Relaxed surfaces of Ni8O7 (P-3m1)

Miller indices refer to the conventional cell with roughly a = 2.9 Å, c = 37.4 Å. A slab's termination, or an adsorbate's site, needn't be the most stable one. Unless it was free, the lattice is the bulk crystal's, which may come from another functional.

A (0001) slab (16 Ni and 14 O atoms, net moment 2.1 μB), relaxed in r2SCAN with the first 25 atoms held:
30
Lattice="2.9128 0 0 -1.4564 2.5226 0 0 0 50.4378" pbc="T T F"
Ni 1.456 0.841 10.615
O 0 0 11.828
Ni 0 1.682 13.041
O 1.456 0.841 14.253
Ni 0 0 15.466
O 0 1.682 16.679
Ni 1.456 0.841 17.892
O 0 0 19.104
Ni 0 1.682 20.317
O 1.456 0.841 21.53
Ni 0 0 22.742
O 0 1.682 23.955
Ni 1.456 0.841 25.168
O 0 0 26.381
Ni 0 1.682 27.593
O 1.456 0.841 28.806
Ni 0 0 30.019
O 0 1.682 31.231
Ni 1.456 0.841 32.444
O 0 0 33.657
Ni 0 1.682 34.87
O 1.456 0.841 36.082
Ni 0 0 37.297
O 0 1.682 38.495
Ni 1.456 0.841 39.719
O 1.456 0.841 7.301
Ni 0 0 8.138
O 0 1.682 9.408
Ni 0 0 41.58
Ni 0 1.682 43.292

A (0001) slab with H added as an adsorbate (1 H, 48 Ni and 42 O atoms, net moment 5.1 μB), relaxed in r2SCAN with the first 81 atoms held:
91
Lattice="0 5.0452 0 -4.3693 2.5226 0 0 0 50.4378" pbc="T T F"
Ni -2.913 1.682 5.896
Ni 0 1.682 5.896
Ni -1.456 4.204 5.896
Ni 0 0 7.607
Ni -1.456 2.523 7.607
Ni -2.913 5.045 7.607
Ni -1.456 0.841 9.469
Ni -2.913 3.363 9.469
Ni 0 3.363 9.469
O -2.913 1.682 10.693
O 0 1.682 10.693
O -1.456 4.204 10.693
Ni 0 0 11.89
Ni -1.456 2.523 11.89
Ni -2.913 5.045 11.89
O -1.456 0.841 13.106
O -2.913 3.363 13.106
O 0 3.363 13.106
Ni -2.913 1.682 14.318
Ni 0 1.682 14.318
Ni -1.456 4.204 14.318
O 0 0 15.531
O -1.456 2.523 15.531
O -2.913 5.045 15.531
Ni -1.456 0.841 16.744
Ni -2.913 3.363 16.744
Ni 0 3.363 16.744
O -2.913 1.682 17.956
O 0 1.682 17.956
O -1.456 4.204 17.956
Ni 0 0 19.169
Ni -1.456 2.523 19.169
Ni -2.913 5.045 19.169
O -1.456 0.841 20.382
O -2.913 3.363 20.382
O 0 3.363 20.382
Ni -2.913 1.682 21.594
Ni 0 1.682 21.594
Ni -1.456 4.204 21.594
O 0 0 22.807
O -1.456 2.523 22.807
O -2.913 5.045 22.807
Ni -1.456 0.841 24.02
Ni -2.913 3.363 24.02
Ni 0 3.363 24.02
O -2.913 1.682 25.233
O 0 1.682 25.233
O -1.456 4.204 25.233
Ni 0 0 26.445
Ni -1.456 2.523 26.445
Ni -2.913 5.045 26.445
O -1.456 0.841 27.658
O -2.913 3.363 27.658
O 0 3.363 27.658
Ni -2.913 1.682 28.871
Ni 0 1.682 28.871
Ni -1.456 4.204 28.871
O 0 0 30.084
O -1.456 2.523 30.084
O -2.913 5.045 30.084
Ni -1.456 0.841 31.296
Ni -2.913 3.363 31.296
Ni 0 3.363 31.296
O -2.913 1.682 32.509
O 0 1.682 32.509
O -1.456 4.204 32.509
Ni 0 0 33.722
Ni -1.456 2.523 33.722
Ni -2.913 5.045 33.722
O -1.456 0.841 34.934
O -2.913 3.363 34.934
O 0 3.363 34.934
Ni -2.913 1.682 36.147
Ni 0 1.682 36.147
Ni -1.456 4.204 36.147
O 0 0 37.36
O -1.456 2.523 37.36
O -2.913 5.045 37.36
Ni -1.456 0.841 38.572
Ni -2.913 3.363 38.572
Ni 0 3.363 38.572
O -2.876 1.716 39.756
O -4.321 4.219 39.756
O -1.517 4.169 39.831
Ni -1.461 2.485 41.008
Ni -2.948 5.061 41.008
Ni -0.076 5.002 41.114
O -0.007 3.253 41.911
O -1.555 5.935 41.911
O -2.942 3.347 42.019
H -2.892 3.376 42.98

A (0001) slab with S added as an adsorbate (48 Ni, 42 O and 1 S atoms, net moment 5.9 μB), relaxed in r2SCAN with the first 84 atoms held:
91
Lattice="0 5.0452 0 -4.3693 2.5226 0 0 0 50.4378" pbc="T T F"
O -1.456 0.841 6.051
O -2.913 3.363 6.051
O 0 3.363 6.051
Ni 0 0 6.888
Ni -1.456 2.523 6.888
Ni -2.913 5.045 6.888
O -2.913 1.682 8.158
O 0 1.682 8.158
O -1.456 4.204 8.158
Ni -1.456 0.841 9.365
Ni -2.913 3.363 9.365
Ni 0 3.363 9.365
O 0 0 10.578
O -1.456 2.523 10.578
O -2.913 5.045 10.578
Ni -2.913 1.682 11.791
Ni 0 1.682 11.791
Ni -1.456 4.204 11.791
O -1.456 0.841 13.003
O -2.913 3.363 13.003
O 0 3.363 13.003
Ni 0 0 14.216
Ni -1.456 2.523 14.216
Ni -2.913 5.045 14.216
O -2.913 1.682 15.429
O 0 1.682 15.429
O -1.456 4.204 15.429
Ni -1.456 0.841 16.642
Ni -2.913 3.363 16.642
Ni 0 3.363 16.642
O 0 0 17.854
O -1.456 2.523 17.854
O -2.913 5.045 17.854
Ni -2.913 1.682 19.067
Ni 0 1.682 19.067
Ni -1.456 4.204 19.067
O -1.456 0.841 20.28
O -2.913 3.363 20.28
O 0 3.363 20.28
Ni 0 0 21.492
Ni -1.456 2.523 21.492
Ni -2.913 5.045 21.492
O -2.913 1.682 22.705
O 0 1.682 22.705
O -1.456 4.204 22.705
Ni -1.456 0.841 23.918
Ni -2.913 3.363 23.918
Ni 0 3.363 23.918
O 0 0 25.131
O -1.456 2.523 25.131
O -2.913 5.045 25.131
Ni -2.913 1.682 26.343
Ni 0 1.682 26.343
Ni -1.456 4.204 26.343
O -1.456 0.841 27.556
O -2.913 3.363 27.556
O 0 3.363 27.556
Ni 0 0 28.769
Ni -1.456 2.523 28.769
Ni -2.913 5.045 28.769
O -2.913 1.682 29.981
O 0 1.682 29.981
O -1.456 4.204 29.981
Ni -1.456 0.841 31.194
Ni -2.913 3.363 31.194
Ni 0 3.363 31.194
O 0 0 32.407
O -1.456 2.523 32.407
O -2.913 5.045 32.407
Ni -2.913 1.682 33.62
Ni 0 1.682 33.62
Ni -1.456 4.204 33.62
O -1.456 0.841 34.832
O -2.913 3.363 34.832
O 0 3.363 34.832
Ni 0 0 36.047
Ni -1.456 2.523 36.047
Ni -2.913 5.045 36.047
O -2.913 1.682 37.245
O 0 1.682 37.245
O -1.456 4.204 37.245
Ni -1.456 0.841 38.469
Ni -2.913 3.363 38.469
Ni 0 3.363 38.469
Ni -4.133 2.386 40.34
Ni -1.456 2.796 40.34
Ni -3.149 4.909 40.34
Ni -2.687 1.551 42.005
Ni -0.226 1.551 42.005
Ni -1.456 4.465 42.005
S -1.456 0.841 43.608

A (0001) slab with S added as an adsorbate (48 Ni, 42 O and 1 S atoms, net moment 4 μB), relaxed in r2SCAN with the first 84 atoms held:
91
Lattice="0 5.0452 0 -4.3693 2.5226 0 0 0 50.4378" pbc="T T F"
O -1.456 0.841 6.051
O -2.913 3.363 6.051
O 0 3.363 6.051
Ni 0 0 6.888
Ni -1.456 2.523 6.888
Ni -2.913 5.045 6.888
O -2.913 1.682 8.158
O 0 1.682 8.158
O -1.456 4.204 8.158
Ni -1.456 0.841 9.365
Ni -2.913 3.363 9.365
Ni 0 3.363 9.365
O 0 0 10.578
O -1.456 2.523 10.578
O -2.913 5.045 10.578
Ni -2.913 1.682 11.791
Ni 0 1.682 11.791
Ni -1.456 4.204 11.791
O -1.456 0.841 13.003
O -2.913 3.363 13.003
O 0 3.363 13.003
Ni 0 0 14.216
Ni -1.456 2.523 14.216
Ni -2.913 5.045 14.216
O -2.913 1.682 15.429
O 0 1.682 15.429
O -1.456 4.204 15.429
Ni -1.456 0.841 16.642
Ni -2.913 3.363 16.642
Ni 0 3.363 16.642
O 0 0 17.854
O -1.456 2.523 17.854
O -2.913 5.045 17.854
Ni -2.913 1.682 19.067
Ni 0 1.682 19.067
Ni -1.456 4.204 19.067
O -1.456 0.841 20.28
O -2.913 3.363 20.28
O 0 3.363 20.28
Ni 0 0 21.492
Ni -1.456 2.523 21.492
Ni -2.913 5.045 21.492
O -2.913 1.682 22.705
O 0 1.682 22.705
O -1.456 4.204 22.705
Ni -1.456 0.841 23.918
Ni -2.913 3.363 23.918
Ni 0 3.363 23.918
O 0 0 25.131
O -1.456 2.523 25.131
O -2.913 5.045 25.131
Ni -2.913 1.682 26.343
Ni 0 1.682 26.343
Ni -1.456 4.204 26.343
O -1.456 0.841 27.556
O -2.913 3.363 27.556
O 0 3.363 27.556
Ni 0 0 28.769
Ni -1.456 2.523 28.769
Ni -2.913 5.045 28.769
O -2.913 1.682 29.981
O 0 1.682 29.981
O -1.456 4.204 29.981
Ni -1.456 0.841 31.194
Ni -2.913 3.363 31.194
Ni 0 3.363 31.194
O 0 0 32.407
O -1.456 2.523 32.407
O -2.913 5.045 32.407
Ni -2.913 1.682 33.62
Ni 0 1.682 33.62
Ni -1.456 4.204 33.62
O -1.456 0.841 34.832
O -2.913 3.363 34.832
O 0 3.363 34.832
Ni 0 0 36.047
Ni -1.456 2.523 36.047
Ni -2.913 5.045 36.047
O -2.913 1.682 37.245
O 0 1.682 37.245
O -1.456 4.204 37.245
Ni -1.456 0.841 38.469
Ni -2.913 3.363 38.469
Ni 0 3.363 38.469
Ni -1.456 2.523 40.264
Ni -2.913 5.045 40.264
Ni 0 0 40.459
Ni -2.602 1.502 42.116
Ni 0 2.04 42.116
Ni -1.767 4.025 42.116
S 0 0 42.728

A (0001) slab (48 Ni and 42 O atoms, net moment 6 μB), relaxed in r2SCAN with the first 84 atoms held:
90
Lattice="0 5.0452 0 -4.3693 2.5226 0 0 0 50.4378" pbc="T T F"
O -1.456 0.841 6.051
O -2.913 3.363 6.051
O 0 3.363 6.051
Ni 0 0 6.888
Ni -1.456 2.523 6.888
Ni -2.913 5.045 6.888
O -2.913 1.682 8.158
O 0 1.682 8.158
O -1.456 4.204 8.158
Ni -1.456 0.841 9.365
Ni -2.913 3.363 9.365
Ni 0 3.363 9.365
O 0 0 10.578
O -1.456 2.523 10.578
O -2.913 5.045 10.578
Ni -2.913 1.682 11.791
Ni 0 1.682 11.791
Ni -1.456 4.204 11.791
O -1.456 0.841 13.003
O -2.913 3.363 13.003
O 0 3.363 13.003
Ni 0 0 14.216
Ni -1.456 2.523 14.216
Ni -2.913 5.045 14.216
O -2.913 1.682 15.429
O 0 1.682 15.429
O -1.456 4.204 15.429
Ni -1.456 0.841 16.642
Ni -2.913 3.363 16.642
Ni 0 3.363 16.642
O 0 0 17.854
O -1.456 2.523 17.854
O -2.913 5.045 17.854
Ni -2.913 1.682 19.067
Ni 0 1.682 19.067
Ni -1.456 4.204 19.067
O -1.456 0.841 20.28
O -2.913 3.363 20.28
O 0 3.363 20.28
Ni 0 0 21.492
Ni -1.456 2.523 21.492
Ni -2.913 5.045 21.492
O -2.913 1.682 22.705
O 0 1.682 22.705
O -1.456 4.204 22.705
Ni -1.456 0.841 23.918
Ni -2.913 3.363 23.918
Ni 0 3.363 23.918
O 0 0 25.131
O -1.456 2.523 25.131
O -2.913 5.045 25.131
Ni -2.913 1.682 26.343
Ni 0 1.682 26.343
Ni -1.456 4.204 26.343
O -1.456 0.841 27.556
O -2.913 3.363 27.556
O 0 3.363 27.556
Ni 0 0 28.769
Ni -1.456 2.523 28.769
Ni -2.913 5.045 28.769
O -2.913 1.682 29.981
O 0 1.682 29.981
O -1.456 4.204 29.981
Ni -1.456 0.841 31.194
Ni -2.913 3.363 31.194
Ni 0 3.363 31.194
O 0 0 32.407
O -1.456 2.523 32.407
O -2.913 5.045 32.407
Ni -2.913 1.682 33.62
Ni 0 1.682 33.62
Ni -1.456 4.204 33.62
O -1.456 0.841 34.832
O -2.913 3.363 34.832
O 0 3.363 34.832
Ni 0 0 36.047
Ni -1.456 2.523 36.047
Ni -2.913 5.045 36.047
O -2.913 1.682 37.245
O 0 1.682 37.245
O -1.456 4.204 37.245
Ni -1.456 0.841 38.469
Ni -2.913 3.363 38.469
Ni 0 3.363 38.469
Ni -1.456 2.523 40.267
Ni -2.913 5.045 40.267
Ni 0 0 40.462
Ni -2.612 1.508 42.037
Ni 0 2.029 42.037
Ni -1.757 4.031 42.037
